Relaxed surfaces of PtS3Sn (R3m)

Miller indices refer to the conventional cell with roughly a = 3.6 Å, c = 27.7 Å. A slab's termination, or an adsorbate's site, needn't be the most stable one. Unless it was free, the lattice is the bulk crystal's, which may come from another functional.

A (0001) slab (2 Pt, 6 S and 2 Sn atoms), relaxed in r2SCAN+rVV10 with the first 5 atoms held:
10
Lattice="3.669 0 0 -1.8345 3.1774 0 0 0 29.1811" pbc="T T F"
Sn 0 0 11.748
S 1.834 1.059 13.19
S 0 2.118 15.992
Pt 0 0 17.179
S 1.834 1.059 18.359
S 0 0 7.077
Pt 1.834 1.059 8.27
S 0 2.118 9.442
Sn 0 2.118 20.674
S 0 0 22.117

A (0001) slab (2 Pt, 6 S and 2 Sn atoms), relaxed in r2SCAN+rVV10 with the first 5 atoms held:
10
Lattice="3.669 0 0 -1.8345 3.1774 0 0 0 29.7421" pbc="T T F"
S 0 2.118 11.383
Pt 0 0 12.571
S 1.834 1.059 13.751
Sn 0 2.118 15.992
S 0 0 17.433
Sn 0 0 7.04
S 1.834 1.059 8.504
S 1.834 1.059 20.285
Pt 0 2.118 21.448
S 0 0 22.621
